Relaxed point defects in Ag2CdSiTe3S (Cm)

Each is one defect in a periodic cell, named by the atoms that it adds and removes. Nearby atoms may have rearranged, and its site needn't be the most stable one. Unless it was free, the lattice is the bulk crystal's, which may come from another functional.

Cd in place of one S atom (Ag12Cd7S5Si6Te18, charge +2), relaxed in r2SCAN+rVV10:
48
Lattice="4.1415 8.7054 -6.119 4.3708 8.7054 6.1323 8.5123 -8.7054 0.0133" pbc="T T T"
S 8.346 4.405 -4.48
Cd 4.439 7.388 -3.947
Si 6.601 4.311 -3.272
Si 10.789 -0.153 -3.197
Cd 10.628 4.248 -3.128
Cd 7.577 8.775 -2.421
Te 6.172 6.328 -1.764
Te 6.388 -2.332 -1.735
Te 2.386 1.88 -1.679
Te 10.614 1.855 -1.674
Te 6.465 2.358 -1.725
Te 14.78 6.336 -1.748
Te 10.66 6.725 -1.72
Te 10.708 10.698 -1.703
Te 6.211 11.1 -1.694
Te 10.385 -2.072 -1.576
Ag 8.558 -6.221 -0.601
Ag 8.586 15.021 -0.442
Ag 8.387 6.981 -0.183
Ag 8.419 10.605 -0.141
Ag 4.292 -2.373 0.092
Ag 8.503 1.983 0.119
Ag 12.562 2.418 0.126
Ag 4.414 2.47 0.125
Ag 3.974 6.33 0.1
Ag 12.681 6.309 0.091
Ag 12.716 11.15 0.132
Ag 8.262 -2.036 0.27
Te 8.913 4.504 1.156
Te 4.845 0.029 1.325
Te 4.744 8.712 1.26
Te 13.236 8.713 1.295
Te 8.847 -4.454 1.409
Te 8.831 13.041 1.401
S 8.585 0.016 1.623
S 12.668 4.365 1.628
S 8.501 8.764 1.566
S 4.2 4.394 1.651
Si 2.433 4.329 2.848
Cd 6.599 4.316 2.807
Si 10.873 4.432 2.803
Si 6.745 8.693 2.799
Cd 10.837 8.701 2.829
Si 6.857 0.003 2.853
Cd 10.93 0.015 2.875
Cd 14.878 4.266 3.038
Te 10.582 2.428 4.302
Te 6.699 6.699 4.335

Cd in place of one S atom (Ag12Cd7S5Si6Te18, charge -2), loosely relaxed in r2SCAN+rVV10:
48
Lattice="4.1415 8.7054 -6.119 4.3708 8.7054 6.1323 8.5123 -8.7054 0.0133" pbc="T T T"
Cd 4.358 8.54 -4.631
S 8.333 4.251 -4.423
Si 10.766 -0.145 -3.18
Si 6.574 4.311 -3.167
Cd 10.608 4.142 -3.112
Cd 6.51 8.352 -3.136
Te 2.296 2.061 -1.902
Te 6.321 2.276 -1.702
Te 10.841 6.634 -1.732
Te 10.63 10.654 -1.662
Te 6.384 -2.437 -1.642
Te 10.501 -2.14 -1.594
Te 15.116 6.069 -1.555
Te 6.448 10.869 -1.646
Te 10.54 1.83 -1.549
Te 6.602 6.093 -1.38
Ag 8.63 -6.747 -0.215
Ag 12.728 2.367 0.01
Ag 4.184 6.21 -0.038
Ag 12.757 11.034 0.05
Ag 4.231 -2.509 0.128
Ag 4.193 2.252 0.131
Ag 12.899 6.278 0.081
Ag 8.822 6.995 0.054
Ag 8.419 -2.068 0.23
Ag 8.363 1.992 0.154
Ag 8.45 11.096 0.226
Te 8.882 4.475 1.291
Te 4.653 8.627 1.318
Te 9.066 13.534 1.305
Te 8.825 -4.559 1.413
Te 4.783 -0.103 1.433
Te 13.023 8.655 1.457
S 8.468 8.909 1.527
S 4.092 4.254 1.616
S 12.663 4.297 1.628
S 8.568 -0.013 1.667
Cd 6.602 13.137 2.709
Cd 6.463 4.265 2.82
Si 6.741 8.692 2.786
Si 6.812 -0.037 2.901
Si 2.384 4.138 2.931
Si 10.889 4.333 2.861
Cd 10.663 8.603 2.924
Cd 10.808 -0.169 3.052
Te 6.656 6.682 4.317
Te 10.767 2.352 4.39
Ag 4.343 8.119 4.992

Cd in place of one S atom (Ag12Cd7S5Si6Te18, charge +1, atomic moments summing to 0.5 μB), relaxed in r2SCAN+rVV10:
48
Lattice="4.1415 8.7054 -6.119 4.3708 8.7054 6.1323 8.5123 -8.7054 0.0133" pbc="T T T"
Cd 4.322 8.654 -4.69
S 8.334 4.358 -4.466
Cd 6.817 8.674 -3.252
Si 10.654 -0.054 -3.175
Si 6.596 4.379 -3.218
Cd 10.604 4.301 -3.121
Te 6.455 -2.409 -1.699
Te 2.39 1.929 -1.749
Te 6.429 2.397 -1.684
Te 14.798 6.301 -1.674
Te 6.326 6.379 -1.705
Te 10.679 6.712 -1.668
Te 10.668 10.685 -1.7
Te 6.42 10.995 -1.701
Te 10.51 -2.035 -1.619
Te 10.553 1.932 -1.617
Ag 8.646 -6.518 -0.355
Ag 8.629 15.144 -0.363
Ag 12.709 2.376 -0.024
Ag 4.126 6.29 0.015
Ag 8.449 6.789 -0.032
Ag 4.326 -2.462 0.071
Ag 8.516 10.724 0.069
Ag 12.682 11.106 0.119
Ag 8.41 -2.079 0.226
Ag 8.428 1.913 0.17
Ag 4.351 2.462 0.164
Ag 12.692 6.245 0.166
Te 4.923 -0.018 1.247
Te 8.982 4.375 1.287
Te 4.678 8.694 1.309
Te 8.871 -4.507 1.447
Te 13.047 8.687 1.375
Te 8.897 13.119 1.414
S 8.458 8.714 1.55
S 12.713 4.249 1.643
S 8.565 -0.051 1.672
S 4.181 4.407 1.667
Cd 6.582 4.291 2.828
Si 6.721 8.684 2.794
Si 6.823 -0.026 2.914
Cd 10.883 -0.032 2.934
Si 2.441 4.3 2.91
Si 10.963 4.314 2.884
Cd 10.675 8.695 2.939
Cd 6.47 13.044 2.936
Te 6.719 6.694 4.33
Te 10.686 2.337 4.447

Cd in place of one S atom (Ag12Cd7S5Si6Te18, charge -1, atomic moments summing to 0.5 μB), loosely relaxed in r2SCAN+rVV10:
48
Lattice="4.1415 8.7054 -6.119 4.3708 8.7054 6.1323 8.5123 -8.7054 0.0133" pbc="T T T"
Cd 4.242 8.519 -4.627
S 8.347 4.281 -4.443
Cd 6.634 8.622 -3.355
Si 6.569 4.378 -3.227
Si 10.73 -0.203 -3.087
Cd 10.61 4.135 -3.101
Te 2.354 2.021 -1.906
Te 6.391 -2.413 -1.668
Te 6.374 2.388 -1.693
Te 10.755 6.61 -1.701
Te 6.443 10.914 -1.65
Te 6.457 6.325 -1.624
Te 10.646 10.608 -1.634
Te 10.489 -2.196 -1.535
Te 10.534 1.815 -1.531
Te 15.033 6.126 -1.535
Ag 8.705 -6.756 -0.223
Ag 12.715 2.33 0.023
Ag 4.202 6.241 0.009
Ag 8.605 6.82 0.011
Ag 4.241 -2.514 0.1
Ag 4.23 2.367 0.11
Ag 12.801 6.267 0.116
Ag 12.749 11.016 0.105
Ag 8.383 1.932 0.188
Ag 8.486 10.984 0.218
Ag 8.382 -2.119 0.252
Te 9.04 13.486 1.242
Te 4.892 -0.063 1.297
Te 8.899 4.398 1.337
Te 8.844 -4.579 1.443
Te 4.665 8.636 1.362
Te 13.053 8.637 1.485
S 8.494 8.798 1.504
S 12.683 4.268 1.635
S 8.556 -0.07 1.687
S 4.135 4.3 1.66
Cd 6.619 13.117 2.725
Si 6.785 8.651 2.785
Si 6.805 -0.077 2.931
Si 2.405 4.202 2.941
Cd 6.494 4.23 2.882
Si 10.928 4.331 2.879
Cd 10.784 -0.124 3.048
Cd 10.673 8.682 2.952
Te 6.651 6.663 4.343
Te 10.776 2.366 4.451
Ag 4.367 8.102 4.956

Cd in place of one Te atom (Ag12Cd7S6Si6Te17, charge +2), relaxed in r2SCAN+rVV10:
48
Lattice="4.1415 8.7054 -6.119 4.3708 8.7054 6.1323 8.5123 -8.7054 0.0133" pbc="T T T"
S 12.608 -0.076 -4.539
S 8.38 4.298 -4.531
Si 10.822 -0.056 -3.375
Cd 10.681 4.738 -3.433
Cd 6.436 8.583 -3.258
Si 6.648 4.307 -3.25
Cd 2.272 4.394 -3.146
Te 6.635 2.259 -1.76
Te 6.175 11.002 -1.793
Te 6.39 -2.363 -1.687
Te 2.193 1.994 -1.685
Cd 10.774 2.072 -1.735
Te 6.4 6.256 -1.677
Te 14.952 6.274 -1.691
Te 10.619 6.847 -1.65
Te 10.569 10.765 -1.705
Te 10.685 -1.871 -1.642
Ag 4.398 2.384 -0.094
Ag 12.724 6.119 -0.08
Ag 8.294 10.729 -0.069
Ag 8.484 -6.859 0
Ag 8.476 -1.929 0.039
Ag 12.682 11.069 0.012
Ag 8.585 15.419 -0.04
Ag 4.241 -2.416 0.064
Ag 4.235 6.189 0.062
Ag 8.415 6.843 0.065
Ag 8.542 2.03 0.158
Ag 12.882 2.477 0.263
Te 13.194 8.61 1.23
Te 8.904 -4.398 1.261
Te 4.683 0.013 1.323
Te 9.066 4.416 1.287
Te 4.637 8.666 1.31
Te 8.977 13.046 1.356
S 8.477 0.017 1.634
S 4.171 4.257 1.611
S 8.439 8.81 1.57
S 12.792 4.435 1.75
Si 2.407 4.323 2.828
Cd 6.581 4.37 2.816
Cd 10.79 8.609 2.79
Si 6.711 8.761 2.838
Cd 10.799 -0.028 2.946
Si 6.704 0.084 2.858
Si 11.015 4.344 2.944
Te 6.583 6.742 4.346
Te 10.756 2.353 4.447

Cd in place of one Te atom (Ag12Cd7S6Si6Te17, charge -2), loosely relaxed in r2SCAN+rVV10:
48
Lattice="4.1415 8.7054 -6.119 4.3708 8.7054 6.1323 8.5123 -8.7054 0.0133" pbc="T T T"
S 4.105 8.48 -4.699
S 8.298 4.377 -4.6
Si 10.954 -0.037 -3.283
Si 6.619 4.339 -3.296
Cd 6.203 8.785 -3.175
Cd 10.683 4.324 -3.149
Te 10.673 -2.075 -1.756
Cd 10.902 2.039 -1.842
Te 6.36 -2.267 -1.67
Te 2.212 1.87 -1.704
Te 6.347 6.317 -1.725
Te 10.61 6.774 -1.699
Te 5.967 11.207 -1.667
Te 6.879 2.414 -1.616
Te 10.574 10.725 -1.645
Ag 4.491 2.393 -0.239
Ag 12.87 6.235 -0.155
Ag 8.2 10.583 -0.191
Ag 8.323 15.212 -0.141
Ag 8.484 -6.856 0.039
Ag 8.513 -1.843 -0.034
Ag 8.435 6.887 -0.016
Ag 12.76 11.037 0.038
Ag 4.191 -2.297 0.091
Ag 4.163 6.202 0.069
Ag 9.226 1.92 0.308
Ag 11.93 2.237 0.643
Te 8.922 -4.339 1.133
Te 4.98 8.668 1.164
Te 13.259 8.607 1.281
Te 4.447 0.107 1.411
Te 8.859 4.49 1.38
Te 8.894 12.921 1.354
S 8.165 0.009 1.604
S 4.176 4.218 1.59
S 12.657 4.442 1.649
S 8.646 8.797 1.622
Cd 10.755 0.267 2.342
Si 2.345 4.337 2.727
Si 6.874 8.639 2.815
Si 6.491 0.038 2.91
Cd 6.46 4.352 2.905
Si 10.912 4.466 2.909
Cd 10.953 8.795 2.894
Cd 6.489 12.948 2.937
Te 10.753 -2.212 4.065
Te 10.787 2.388 4.365
Te 6.526 6.72 4.415

Cd in place of one Te atom (Ag12Cd7S6Si6Te17, charge -4), loosely relaxed in r2SCAN+rVV10:
48
Lattice="4.1415 8.7054 -6.119 4.3708 8.7054 6.1323 8.5123 -8.7054 0.0133" pbc="T T T"
S 8.425 4.629 -4.677
S 12.378 0.009 -4.534
Cd 6.719 8.631 -3.808
Si 10.653 -0.007 -3.31
Cd 10.621 4.492 -3.339
Si 6.928 4.154 -3.061
Cd 6.231 0.055 -2.749
Te 6.465 6.494 -1.884
Te 6.516 10.891 -1.915
Te 10.572 -2.047 -1.789
Te 10.493 2.028 -1.808
Te 10.82 10.687 -1.755
Te 10.797 6.77 -1.667
Te 15.094 6.279 -1.553
Te 5.963 -2.098 -1
Te 5.941 2.184 -0.908
Ag 12.775 2.17 -0.317
Ag 4.3 6.132 -0.19
Ag 8.564 10.711 -0.072
Ag 8.456 -1.775 -0.002
Ag 8.469 6.746 -0.047
Ag 8.486 -6.696 0.082
Ag 8.452 1.88 0.128
Ag 12.844 6.311 0.129
Ag 12.837 11.211 0.105
Ag 8.838 15.41 0.147
Ag 3.338 -1.921 0.377
Ag 3.391 1.939 0.497
Cd 5.222 -0.019 0.897
Te 9.151 4.382 1.25
Te 4.628 8.588 1.21
Te 8.96 -4.262 1.343
S 12.906 4.09 1.294
Te 9.121 12.987 1.432
S 4.1 4.261 1.525
Te 12.837 8.746 1.489
S 8.507 8.744 1.571
S 8.871 -0.015 1.783
Cd 6.642 4.121 2.523
Cd 6.577 13.054 2.603
Si 6.693 8.684 2.694
Si 6.935 -0.025 2.769
Si 11.346 4.688 2.81
Si 2.461 4.353 2.902
Cd 11.056 0.082 3.161
Te 6.456 6.592 4.053
Te 6.397 10.662 4.208
Te 10.846 2.561 4.421

Cd in place of one Te atom (Ag12Cd7S6Si6Te17, charge +1, atomic moments summing to 0.6 μB), relaxed in r2SCAN+rVV10:
48
Lattice="4.1415 8.7054 -6.119 4.3708 8.7054 6.1323 8.5123 -8.7054 0.0133" pbc="T T T"
S 12.616 -0.114 -4.571
S 8.383 4.319 -4.524
Si 10.867 -0.011 -3.308
Si 6.648 4.308 -3.262
Cd 10.676 4.596 -3.255
Cd 6.396 8.593 -3.284
Cd 2.263 4.376 -3.157
Cd 10.824 2.137 -1.782
Te 6.625 2.27 -1.753
Te 6.197 11.003 -1.788
Te 6.391 -2.351 -1.68
Te 10.666 -1.933 -1.669
Te 2.175 1.981 -1.692
Te 6.399 6.261 -1.686
Te 14.938 6.271 -1.717
Te 10.665 6.863 -1.662
Te 10.586 10.772 -1.713
Ag 4.379 2.382 -0.097
Ag 8.317 10.682 -0.076
Ag 8.478 -6.852 0.017
Ag 8.478 -1.928 0.044
Ag 4.208 6.199 0.037
Ag 12.753 6.164 -0.038
Ag 8.449 6.855 0.017
Ag 12.678 11.057 0.036
Ag 8.552 15.377 -0.048
Ag 4.229 -2.407 0.059
Ag 8.57 2.063 0.14
Ag 12.825 2.489 0.229
Te 8.881 -4.394 1.287
Te 4.678 0.019 1.331
Te 9.038 4.447 1.317
Te 13.231 8.627 1.254
Te 4.639 8.675 1.291
Te 8.974 13.012 1.35
S 8.478 0.034 1.613
S 4.176 4.266 1.602
S 8.45 8.789 1.584
S 12.776 4.427 1.749
Si 2.405 4.311 2.812
Cd 6.568 4.375 2.821
Cd 10.831 8.622 2.784
Si 6.71 8.751 2.833
Cd 10.796 -0.021 2.931
Si 6.712 0.09 2.852
Si 11.001 4.356 2.945
Te 6.563 6.741 4.347
Te 10.749 2.357 4.447

Cd in place of one Te atom (Ag12Cd7S6Si6Te17, charge -1, atomic moments summing to 0.5 μB), loosely relaxed in r2SCAN+rVV10:
48
Lattice="4.1415 8.7054 -6.119 4.3708 8.7054 6.1323 8.5123 -8.7054 0.0133" pbc="T T T"
S 4.141 8.508 -4.742
S 8.332 4.313 -4.57
Si 10.957 0.066 -3.408
Si 6.625 4.321 -3.272
Cd 10.634 4.357 -3.212
Cd 6.279 8.752 -3.23
Te 14.891 6.406 -1.921
Te 10.673 -1.921 -1.768
Te 2.215 1.976 -1.762
Cd 10.983 2.002 -1.77
Te 6.369 -2.243 -1.675
Te 6.345 6.317 -1.739
Te 10.611 6.762 -1.725
Te 10.535 10.723 -1.703
Te 5.977 11.127 -1.684
Te 6.826 2.393 -1.616
Ag 4.448 2.349 -0.192
Ag 8.198 10.585 -0.173
Ag 8.529 -6.866 -0.055
Ag 12.781 6.215 -0.114
Ag 8.416 15.222 -0.133
Ag 8.513 -1.943 -0.005
Ag 4.144 6.163 0.019
Ag 8.423 6.886 -0.024
Ag 12.688 11.037 -0.031
Ag 4.214 -2.387 0.088
Ag 9.118 2.021 0.235
Ag 11.85 2.241 0.761
Te 8.875 -4.393 1.214
Te 13.229 8.627 1.23
Te 4.848 8.656 1.21
Te 8.937 12.922 1.342
Te 4.541 0.045 1.37
Te 8.868 4.525 1.406
S 8.318 0.018 1.577
S 4.139 4.224 1.587
S 8.578 8.788 1.608
S 12.684 4.438 1.682
Cd 10.783 0.15 2.605
Si 2.348 4.303 2.781
Si 6.813 8.696 2.817
Si 6.603 0.034 2.858
Cd 6.45 4.382 2.888
Si 10.933 4.484 2.915
Cd 10.923 8.8 2.864
Cd 6.555 13.099 2.921
Te 10.765 2.416 4.385
Te 6.557 6.749 4.4

Cd in place of one Te atom (Ag12Cd7S6Si6Te17, charge -3, atomic moments summing to 0.5 μB), loosely relaxed in r2SCAN+rVV10:
48
Lattice="4.1415 8.7054 -6.119 4.3708 8.7054 6.1323 8.5123 -8.7054 0.0133" pbc="T T T"
S 12.43 0.005 -4.553
S 8.333 4.4 -4.407
Cd 6.729 8.726 -3.981
Si 10.715 -0.042 -3.304
Cd 10.716 4.447 -3.216
Si 6.617 4.344 -3.071
Cd 6.271 0.002 -2.867
Te 2.02 1.948 -1.864
Te 6.394 6.57 -1.856
Te 6.508 10.869 -1.945
Te 10.594 -2.065 -1.769
Te 10.562 1.97 -1.778
Te 10.766 6.811 -1.706
Te 10.814 10.71 -1.727
Te 15.069 6.276 -1.593
Te 6.104 2.418 -1.338
Te 5.973 -2.02 -0.979
Ag 12.829 2.152 -0.276
Ag 4.272 6.171 -0.115
Ag 8.465 6.709 -0.058
Ag 8.544 10.616 -0.105
Ag 8.477 -1.784 0.027
Ag 8.412 1.888 0.041
Ag 8.417 -6.686 0.071
Ag 12.814 6.252 0.064
Ag 12.829 11.138 0.141
Ag 8.786 15.418 0.118
Ag 3.625 2.103 0.359
Ag 3.386 -2.171 0.536
Cd 5.192 -0.047 0.906
Te 9.112 4.355 1.236
Te 8.975 -4.267 1.347
S 12.86 4.087 1.313
Te 4.666 8.593 1.278
Te 8.99 12.963 1.385
Te 12.916 8.668 1.469
S 4.181 4.282 1.555
S 8.509 8.708 1.579
S 8.859 0.053 1.745
Cd 6.679 4.192 2.629
Si 6.939 0.051 2.747
Cd 6.486 13.03 2.673
Si 11.291 4.702 2.8
Si 6.725 8.67 2.755
Si 2.494 4.334 2.886
Cd 11.032 0.104 3.155
Te 6.524 6.602 4.161
Te 10.801 2.584 4.415

Cd in place of one Ag atom (Ag11Cd7S6Si6Te18, charge +1), loosely relaxed in r2SCAN+rVV10:
48
Lattice="4.1415 8.7054 -6.119 4.3708 8.7054 6.1323 8.5123 -8.7054 0.0133" pbc="T T T"
S 12.629 0.021 -4.51
S 8.349 4.361 -4.5
Si 10.848 0.019 -3.26
Si 6.599 4.349 -3.256
Cd 10.648 4.362 -3.194
Cd 6.519 8.67 -3.231
Te 6.392 -2.381 -1.714
Te 10.68 -1.965 -1.717
Te 2.227 1.994 -1.735
Te 10.649 1.981 -1.699
Te 6.409 2.362 -1.72
Te 6.389 6.321 -1.7
Te 14.913 6.302 -1.692
Te 10.654 6.734 -1.684
Te 10.655 10.681 -1.708
Te 6.402 11.043 -1.717
Cd 8.504 -6.718 -0.044
Ag 4.214 -2.431 0.02
Ag 8.476 -1.894 -0.023
Ag 8.471 1.922 0.041
Ag 12.731 2.435 0.018
Ag 4.22 6.286 0.04
Ag 12.736 6.267 0.036
Ag 8.462 6.786 0.034
Ag 8.482 10.62 0.028
Ag 8.483 15.477 0.024
Ag 4.273 2.416 0.065
Ag 12.689 11.121 0.079
Te 4.733 -0.017 1.299
Te 8.979 4.355 1.303
Te 4.702 8.723 1.301
Te 13.221 8.696 1.308
Te 8.963 13.054 1.303
Te 8.935 -4.3 1.356
S 8.486 -0.011 1.622
S 12.748 4.342 1.632
S 4.226 4.356 1.62
S 8.465 8.707 1.637
Cd 6.578 13.099 2.847
Cd 10.828 -0.076 2.853
Si 6.738 -0.011 2.871
Si 2.496 4.318 2.876
Cd 6.589 4.332 2.874
Si 10.993 4.368 2.854
Si 6.707 8.668 2.855
Cd 10.825 8.697 2.885
Te 10.697 2.34 4.38
Te 6.508 6.707 4.409

Cd in place of one Si atom (Ag12Cd7S6Si5Te18, charge -2), loosely relaxed in r2SCAN+rVV10:
48
Lattice="4.1415 8.7054 -6.119 4.3708 8.7054 6.1323 8.5123 -8.7054 0.0133" pbc="T T T"
S 4.42 8.71 -4.803
S 8.346 4.348 -4.502
Cd 6.454 8.695 -3.375
Cd 10.922 -0.021 -3.313
Si 6.603 4.351 -3.254
Cd 10.656 4.283 -3.144
Te 2.177 1.955 -1.795
Te 10.636 6.736 -1.774
Te 10.615 10.714 -1.759
Te 6.411 -2.346 -1.666
Te 6.384 2.379 -1.704
Te 14.904 6.317 -1.684
Te 6.407 6.355 -1.736
Te 6.398 11.021 -1.705
Te 10.683 -2.139 -1.535
Te 10.659 2.097 -1.53
Ag 8.532 -6.684 -0.039
Ag 4.216 -2.441 0.027
Ag 4.186 2.428 0.007
Ag 12.687 6.265 0.01
Ag 8.494 6.779 -0.014
Ag 8.478 10.639 0.031
Ag 12.689 11.151 -0.011
Ag 8.521 15.406 -0.04
Ag 8.491 -1.938 0.09
Ag 8.454 1.968 0.066
Ag 12.762 2.496 0.1
Ag 4.285 6.223 0.085
Te 12.992 8.717 1.2
Te 4.749 0.007 1.267
Te 8.976 4.409 1.347
Te 4.695 8.703 1.291
Te 8.96 13.039 1.325
Te 8.905 -4.362 1.403
S 8.492 0.029 1.632
S 8.469 8.693 1.592
S 4.196 4.295 1.664
S 12.754 4.406 1.696
Si 6.729 0.016 2.846
Cd 6.572 4.344 2.838
Si 6.72 8.676 2.823
Cd 10.836 -0.011 2.9
Si 2.434 4.31 2.893
Si 10.99 4.39 2.905
Cd 10.805 8.705 2.855
Cd 6.6 13.094 2.959
Te 10.766 2.383 4.421
Te 6.555 6.694 4.354

Si in place of one S atom (Ag12Cd6S5Si7Te18, charge -2), relaxed in r2SCAN+rVV10:
48
Lattice="4.1415 8.7054 -6.119 4.3708 8.7054 6.1323 8.5123 -8.7054 0.0133" pbc="T T T"
Si 12.604 0.025 -4.874
S 8.374 4.327 -4.468
Cd 6.135 8.676 -3.425
Si 10.959 0 -3.333
Si 6.634 4.323 -3.202
Cd 10.709 4.282 -3.182
Te 2.106 2.002 -1.769
Te 6.355 -2.4 -1.674
Te 10.643 -1.99 -1.722
Te 10.622 1.939 -1.66
Te 6.458 6.333 -1.704
Te 15.054 6.321 -1.653
Te 10.737 6.731 -1.717
Te 10.736 10.716 -1.743
Te 6.421 11.064 -1.728
Te 6.356 2.364 -1.632
Ag 8.532 10.496 -0.091
Ag 8.477 -1.804 -0.036
Ag 12.743 2.462 -0.007
Ag 4.235 6.26 -0.041
Ag 12.844 6.346 0.023
Ag 8.552 6.85 -0.02
Ag 12.817 11.077 0.049
Ag 8.474 -6.59 0.102
Ag 4.172 -2.412 0.075
Ag 8.455 1.945 0.063
Ag 4.124 2.352 0.063
Ag 8.547 15.284 0.212
Te 8.925 -4.2 1.347
Te 8.955 4.412 1.265
Te 4.709 8.706 1.273
Te 9.024 12.861 1.346
Te 4.682 -0.014 1.392
Te 13.104 8.712 1.436
S 4.171 4.345 1.597
S 12.722 4.386 1.614
S 8.471 8.699 1.65
S 8.533 0.03 1.66
Si 6.747 0.004 2.844
Cd 6.54 4.364 2.803
Si 10.956 4.367 2.84
Cd 6.591 13.088 2.849
Cd 10.886 -0.021 2.945
Si 2.431 4.354 2.876
Si 6.698 8.693 2.863
Cd 10.769 8.698 2.965
Te 10.831 2.397 4.388
Te 6.505 6.693 4.381

Si in place of one S atom (Ag12Cd6S5Si7Te18, charge -1, atomic moments summing to 0.5 μB), loosely relaxed in r2SCAN+rVV10:
48
Lattice="4.1415 8.7054 -6.119 4.3708 8.7054 6.1323 8.5123 -8.7054 0.0133" pbc="T T T"
Si 4.209 8.689 -4.624
S 8.349 4.351 -4.488
Si 10.886 -0.019 -3.249
Cd 10.683 4.294 -3.205
Si 6.607 4.39 -3.225
Cd 6.298 8.705 -3.236
Te 2.207 2.008 -1.792
Te 14.908 6.324 -1.766
Te 6.397 -2.394 -1.695
Te 10.595 -1.989 -1.653
Te 10.595 1.956 -1.657
Te 6.363 2.381 -1.717
Te 10.727 6.705 -1.715
Te 10.691 10.697 -1.714
Te 6.48 6.321 -1.623
Te 6.474 11.097 -1.646
Ag 8.512 -6.946 -0.129
Ag 8.505 15.63 -0.14
Ag 12.723 2.449 -0.029
Ag 4.217 6.263 -0.019
Ag 8.587 6.833 0.036
Ag 4.238 -2.4 0.066
Ag 8.451 -2.046 0.123
Ag 8.423 1.934 0.06
Ag 4.226 2.363 0.071
Ag 12.804 6.299 0.066
Ag 8.567 10.783 0.106
Ag 12.757 11.089 0.074
Te 8.908 -4.515 1.306
Te 8.957 4.383 1.285
Te 4.713 8.715 1.266
Te 8.973 13.229 1.322
Te 4.669 -0.011 1.407
Te 13.146 8.696 1.396
S 8.468 -0.021 1.607
S 4.176 4.345 1.599
S 12.719 4.34 1.627
S 8.491 8.766 1.586
Si 2.425 4.303 2.85
Cd 6.542 4.328 2.821
Si 6.729 8.718 2.814
Si 6.73 -0.011 2.865
Cd 10.836 -0.008 2.85
Si 10.956 4.348 2.856
Cd 10.781 8.692 2.91
Cd 6.56 13.118 2.869
Te 6.591 6.714 4.33
Te 10.758 2.362 4.382

Si in place of one Te atom (Ag12Cd6S6Si7Te17, charge -2), loosely relaxed in r2SCAN+rVV10:
48
Lattice="4.1415 8.7054 -6.119 4.3708 8.7054 6.1323 8.5123 -8.7054 0.0133" pbc="T T T"
S 12.622 0.008 -4.458
S 8.347 4.296 -4.517
Cd 7.08 8.714 -3.561
Si 10.852 0 -3.301
Si 6.609 4.346 -3.238
Cd 10.67 4.396 -3.209
Te 6.393 6.435 -1.823
Te 10.648 10.664 -1.784
Te 6.371 10.987 -1.812
Te 6.269 -2.431 -1.686
Te 10.606 -1.989 -1.746
Te 2.233 1.982 -1.686
Te 10.616 1.975 -1.726
Te 10.67 6.783 -1.739
Te 6.244 2.437 -1.615
Te 14.939 6.33 -1.649
Ag 4.234 6.297 -0.082
Ag 8.543 -6.786 0.038
Ag 8.392 -1.904 -0.033
Ag 8.406 1.886 -0.026
Ag 12.738 2.354 -0.017
Ag 12.716 6.298 0.04
Ag 8.45 6.759 -0.023
Ag 8.46 10.65 -0.036
Ag 12.709 11.088 -0.039
Ag 8.564 15.521 0.019
Ag 4.221 -2.236 0.409
Ag 4.176 2.199 0.47
Si 4.979 -0.018 1.004
Te 8.928 -4.317 1.332
Te 8.948 4.329 1.281
Te 4.677 8.681 1.349
Te 8.959 13.062 1.301
Te 13.115 8.715 1.379
S 8.527 -0.01 1.621
S 12.742 4.311 1.58
S 4.161 4.42 1.612
S 8.453 8.714 1.606
Si 6.585 -0.003 2.647
Si 10.987 4.355 2.831
Cd 10.774 -0.01 2.905
Si 2.433 4.353 2.889
Cd 6.544 4.352 2.878
Si 6.723 8.705 2.88
Cd 6.568 13.022 2.859
Cd 10.752 8.729 3.04
Te 10.819 2.38 4.42
Te 6.62 6.721 4.435

Si in place of one Te atom (Ag12Cd6S6Si7Te17, charge -1, atomic moments summing to 0.5 μB), loosely relaxed in r2SCAN+rVV10:
48
Lattice="4.1415 8.7054 -6.119 4.3708 8.7054 6.1323 8.5123 -8.7054 0.0133" pbc="T T T"
S 8.355 4.424 -4.504
S 12.641 0.005 -4.435
Cd 7.021 8.761 -3.426
Si 10.866 0.002 -3.284
Si 6.609 4.399 -3.236
Cd 10.72 4.373 -3.219
Te 6.378 6.448 -1.788
Te 10.651 6.765 -1.763
Te 10.676 10.66 -1.764
Te 6.387 11.018 -1.758
Te 6.336 -2.402 -1.71
Te 10.646 -1.985 -1.723
Te 2.14 1.961 -1.706
Te 10.614 1.982 -1.72
Te 6.278 2.426 -1.662
Te 14.908 6.317 -1.687
Ag 8.436 -1.897 -0.018
Ag 8.403 1.892 -0.021
Ag 12.724 2.379 -0.008
Ag 4.249 6.236 -0.003
Ag 12.697 6.304 0.043
Ag 8.462 6.755 -0.015
Ag 8.502 10.639 -0.014
Ag 12.712 11.18 0.042
Ag 8.462 -6.795 0.071
Ag 4.177 -2.221 0.149
Ag 8.447 15.519 0.063
Ag 4.11 2.131 0.271
Si 4.907 -0.062 1.129
Te 8.962 -4.333 1.311
Te 8.967 4.337 1.285
Te 4.692 8.678 1.317
Te 13.155 8.736 1.347
Te 8.974 13.061 1.303
S 8.535 0.001 1.612
S 4.2 4.292 1.596
S 12.746 4.325 1.598
S 8.466 8.7 1.615
Si 6.638 0 2.686
Si 10.991 4.342 2.844
Cd 10.809 -0.009 2.898
Si 2.463 4.326 2.869
Cd 6.584 4.33 2.882
Si 6.721 8.691 2.861
Cd 6.588 13.043 2.877
Cd 10.792 8.729 2.977
Te 10.777 2.375 4.422
Te 6.498 6.713 4.415
